Zn3BiI3 (Pm)

This crystal was derived from Hg3AsI3 (Pm; itself a constructed crystal) by replacing As by Bi, then replacing Hg by Zn.

The geometry is from r2SCAN (VASP, 450 eV cutoff) under symmetry constraints. Single-point runs followed with G0W0@HSE06 (VASP). Values from PBEsol (VASP) follow a separate relaxation.

Computing times, on virtual CPUs of a shared Intel Xeon server
Method | k-points | One run
r2SCAN (VASP) | 4×5×4 | not given
r2SCAN (GPAW) | 4×5×4 | 3.4 min on 8 CPUs
PBEsol (VASP) | 4×5×4 | not given
rSCAN (VASP) | 4×5×4 | not given
TPSSh (VASP) | 2×3×2 | not given
HSE06 (VASP) | 2×3×2 | not given
G0W0@HSE06 (VASP) | 2×3×2 | not given
QSGW (VASP) | 1×2×1 | not given
One run is the wall time to compute the 7-atom cell from scratch, at fixed geometry with those k-points, plus any analysis of its bands, orbitals and charges, which differs between methods.

An atom moved by 0.9 Å as the cell relaxed, so its bonds may not be those that it was built with. The cell's proportions changed by 28% as it relaxed. The G0W0@HSE06 gap is rough, as its basis and k-mesh aren't fully converged. Spin-orbit coupling is left out of the properties listed below, though the crystal holds Bi and I. The formation energy's elemental references include the I2 molecule.

The crystal is monoclinic, Pm (No. 6), with a = 7.298 Å, b = 4.486 Å, c = 7.611 Å, β = 91.0°. Its sites are Bi 1a (0.834, 0, 0.726); I 1a (0.346, 0, 0.093), 1b (0.869, 1/2, 0.231), 1b (0.331, 1/2, 0.598); Zn 1a (0.988, 0, 0.040), 1a (0.479, 0, 0.775), 1b (0.948, 1/2, 0.588).

Property | r2SCAN | G0W0@HSE06 | PBEsol
Band gap (eV) | 0.73 | 1.59 | 0.28
Formation energy (eV/atom) | −0.490 | n/a | −0.391
Volume per atom (Å³) | 35.59 | n/a | 34.55
Harmonic-mean electron mass (m_e) | 0.111 | n/a | n/a
Harmonic-mean hole mass (m_e) | 0.15 | n/a | n/a

In r2SCAN the gap is direct. QSGW tends to overestimate gaps. The self-consistent QSGW in the program VASP gives a band gap of 1.72 eV.

At 0 K, the machine-learned potential SevenNet-0 finds no imaginary vibration in a supercell of 14 atoms.